Relaxed structures: Pm-3m SrTl(111) on P-3m1 Ge2As2Te5(0001)

4 cells of SrTl(111) on 7 of Ge2As2Te5(0001), with [01-1] along [5-4-10]; the film is strained by −4.7% and −4.7% in the plane and +2.9% along its normal. The learned potential PET-MAD placed the film on the substrate, for up to three pairs of terminations. DFT then relaxed up to 6 Å on each side of the interface, with the rest of the substrate held and the rest of the film rigid, and the same atoms of each slab alone.

The strained slab of Pm-3m SrTl(111) alone (20 Sr and 20 Tl atoms), relaxed in r2SCAN+rVV10:
40
Lattice="-2.0555 10.6807 0 -8.222 -7.1205 0 0 0 25.6" pbc="T T F"
Sr -3.758 -0.279 7.167
Tl -0.137 0.362 7.155
Tl -3.878 5.194 7.814
Tl -6.968 0.7 7.923
Tl -6.351 -2.351 7.985
Sr -7.191 4.593 8.207
Sr -2.339 8.079 8.447
Sr -1.343 3.108 8.461
Tl -4.599 2.475 9.555
Tl -5.573 7.492 9.555
Tl -8.694 -1.242 10.044
Tl -7.824 -6.613 10.265
Sr -2.824 -0.142 10.948
Sr -7.573 1.645 11.148
Sr -6.584 -3.543 11.152
Sr -3.589 5.266 11.199
Tl -6.693 4.651 11.966
Tl -1.53 2.765 12.109
Tl -2.572 8.32 12.105
Tl -5.69 -0.701 12.516
Sr -7.7 -6.61 13.528
Sr -3.589 -3.05 13.528
Sr -8.728 -1.27 13.528
Sr -4.617 2.29 13.528
Tl -6.675 -3.642 14.82
Tl -2.564 -0.082 14.82
Tl -7.703 1.698 14.82
Tl -3.592 5.259 14.82
Sr -5.647 -0.682 15.937
Sr -1.536 2.878 15.937
Sr -6.675 4.659 15.937
Sr -2.564 8.219 15.937
Tl -7.707 -6.607 17.104
Tl -3.596 -3.047 17.104
Tl -8.735 -1.267 17.104
Tl -4.623 2.293 17.104
Sr -6.678 -3.647 18.411
Sr -2.567 -0.086 18.411
Sr -7.706 1.694 18.411
Sr -3.595 5.254 18.411

The interface (28 As, 28 Ge, 20 Sr, 70 Te and 20 Tl atoms), relaxed in r2SCAN+rVV10:
166
Lattice="-2.0555 10.6807 0 -8.222 -7.1205 0 0 0 57.6" pbc="T T F"
Te -8.221 -2.373 6.785
Te -4.11 -2.373 6.785
Te -6.165 1.187 6.785
Te -2.054 1.187 6.785
Te -8.221 4.747 6.785
Te -4.11 4.747 6.785
Te -2.054 8.308 6.785
As -6.166 -3.559 8.35
As -8.221 0.002 8.35
As -4.11 0.002 8.35
As 0.001 0.002 8.35
As -6.166 3.562 8.35
As -2.055 3.562 8.35
As -4.11 7.122 8.35
Te -8.218 -4.746 10.176
Te -6.162 -1.186 10.176
Te -2.051 -1.185 10.176
Te -8.218 2.375 10.176
Te -4.107 2.375 10.176
Te -6.162 5.935 10.176
Te -2.051 5.935 10.176
Ge -8.222 -2.373 11.874
Ge -4.111 -2.373 11.874
Ge -6.167 1.187 11.874
Ge -2.055 1.187 11.874
Ge -8.222 4.747 11.874
Ge -4.111 4.747 11.874
Ge -2.055 8.307 11.874
Te -6.167 -3.56 13.647
Te -8.222 0 13.647
Te -4.111 0 13.647
Te 0 0 13.647
Te -6.167 3.56 13.647
Te -2.055 3.56 13.647
Te -4.111 7.12 13.647
Ge -8.222 -4.747 15.421
Ge -6.167 -1.187 15.421
Ge -2.055 -1.187 15.421
Ge -8.222 2.374 15.421
Ge -4.111 2.373 15.421
Ge -6.167 5.934 15.421
Ge -2.055 5.934 15.421
Te -8.222 -2.373 17.122
Te -4.111 -2.373 17.122
Te -6.167 1.187 17.122
Te -2.055 1.187 17.122
Te -8.222 4.747 17.122
Te -4.111 4.747 17.122
Te -2.055 8.307 17.122
As -6.167 -3.56 18.988
As -8.222 0 18.988
As -4.111 0 18.988
As 0 0 18.988
As -6.167 3.56 18.988
As -2.055 3.56 18.988
As -4.111 7.12 18.988
Te -8.222 -4.747 20.522
Te -6.167 -1.187 20.522
Te -2.055 -1.187 20.522
Te -8.222 2.374 20.522
Te -4.111 2.373 20.522
Te -6.167 5.934 20.522
Te -2.055 5.934 20.522
Te -8.222 -2.373 23.657
Te -4.111 -2.373 23.657
Te -6.167 1.187 23.657
Te -2.055 1.187 23.657
Te -8.222 4.747 23.657
Te -4.111 4.747 23.657
Te -2.055 8.307 23.657
As -6.167 -3.56 25.192
As -8.222 0 25.192
As -4.111 0 25.192
As 0 0 25.192
As -6.167 3.56 25.192
As -2.055 3.56 25.192
As -4.111 7.12 25.192
Te -8.222 -4.747 27.058
Te -6.167 -1.187 27.058
Te -2.055 -1.187 27.058
Te -8.222 2.374 27.058
Te -4.111 2.373 27.058
Te -6.167 5.934 27.058
Te -2.055 5.934 27.058
Ge -8.222 -2.373 28.759
Ge -4.111 -2.373 28.759
Ge -6.167 1.187 28.759
Ge -2.055 1.187 28.759
Ge -8.222 4.747 28.759
Ge -4.111 4.747 28.759
Ge -2.055 8.307 28.759
Te -6.167 -3.56 30.532
Te -8.222 0 30.532
Te -4.111 0 30.532
Te 0 0 30.532
Te -6.167 3.56 30.532
Te -2.055 3.56 30.532
Te -4.111 7.12 30.532
Ge -8.222 -4.747 32.306
Ge -6.167 -1.187 32.306
Ge -2.055 -1.187 32.306
Ge -8.222 2.374 32.306
Ge -4.111 2.373 32.306
Ge -6.167 5.934 32.306
Ge -2.055 5.934 32.306
Te -4.189 -2.367 34.044
Te -6.176 1.183 34.009
Te -2.062 1.173 34.045
Te -4.107 4.704 34.036
Te -2.035 8.364 34.032
Te -8.247 -2.373 34.056
Te -8.225 4.757 34.055
As -4.125 7.128 35.583
As -6.081 -3.711 35.808
As -0.207 0.03 35.793
As -1.941 3.764 35.788
As -4.231 -0.045 35.927
As -8.218 0.155 35.902
As -6.072 3.499 35.899
Te -2.179 -1.271 37.267
Te -6.027 5.866 37.267
Te -2.058 6.086 37.262
Te -8.299 2.333 37.542
Te -6.065 -1.27 37.568
Te -4.127 2.456 37.563
Te -8.176 -4.764 37.93
Sr -6.178 1.177 39.846
Sr -5.557 -4.042 39.915
Sr -0.697 -0.285 39.904
Sr -1.953 4.276 39.878
Tl -4.1 7.142 41.196
Tl -7.3 -1.742 41.661
Tl -3.088 1.663 41.669
Tl -8.138 3.613 41.677
Sr -4.114 -1.297 42.581
Sr -9.342 0.608 42.585
Sr -5.067 4.224 42.561
Sr -8.229 -4.748 42.772
Tl -6.167 1.193 43.526
Tl -1.086 -0.599 43.666
Tl -2.035 4.767 43.74
Tl -5.139 -4.214 43.758
Sr -7.182 -1.746 45.132
Sr -3.128 1.771 45.126
Sr -8.221 3.514 45.13
Sr -4.115 7.128 45.1
Tl -8.229 -4.743 46.184
Tl -4.118 -1.183 46.184
Tl -9.257 0.597 46.184
Tl -5.146 4.157 46.184
Sr -5.146 -4.154 47.473
Sr -1.035 -0.594 47.473
Sr -6.174 1.186 47.473
Sr -2.063 4.747 47.473
Tl -7.201 -1.781 49.06
Tl -3.09 1.779 49.06
Tl -8.229 3.559 49.06
Tl -4.117 7.12 49.06
Sr -8.227 -4.747 50.153
Sr -4.116 -1.187 50.153
Sr -9.255 0.594 50.153
Sr -5.144 4.154 50.153
Tl -5.142 -4.149 50.854
Tl -1.031 -0.589 50.854
Tl -6.169 1.191 50.854
Tl -2.058 4.751 50.854

The strained slab of Pm-3m SrTl(111) alone (20 Sr and 20 Tl atoms), relaxed in r2SCAN+rVV10:
40
Lattice="-2.0555 10.6807 0 -8.222 -7.1205 0 0 0 24" pbc="T T F"
Sr -5.158 -4.14 6.675
Sr -1.049 -0.586 6.673
Sr -6.184 1.192 6.676
Sr -2.073 4.758 6.676
Tl -7.211 -1.769 7.982
Tl -3.097 1.794 7.976
Tl -8.238 3.573 7.971
Tl -4.127 7.133 7.986
Sr -8.236 -4.742 9.14
Sr -4.128 -1.176 9.143
Sr -9.262 0.606 9.141
Sr -5.157 4.158 9.139
Tl -5.151 -4.145 10.319
Tl -1.043 -0.588 10.326
Tl -6.18 1.193 10.336
Tl -2.069 4.756 10.314
Sr -7.21 -1.776 11.596
Sr -3.096 1.789 11.596
Sr -8.237 3.569 11.597
Sr -4.125 7.126 11.599
Tl -8.236 -4.738 12.656
Tl -4.125 -1.178 12.656
Tl -9.264 0.602 12.656
Tl -5.153 4.163 12.656
Sr -5.154 -4.149 13.946
Sr -1.043 -0.588 13.946
Sr -6.181 1.192 13.946
Sr -2.07 4.752 13.946
Tl -7.208 -1.776 15.532
Tl -3.097 1.785 15.532
Tl -8.236 3.565 15.532
Tl -4.125 7.125 15.532
Sr -8.235 -4.741 16.625
Sr -4.124 -1.181 16.625
Sr -9.263 0.599 16.625
Sr -5.152 4.159 16.625
Tl -5.149 -4.144 17.327
Tl -1.038 -0.584 17.327
Tl -6.177 1.196 17.327
Tl -2.066 4.757 17.327
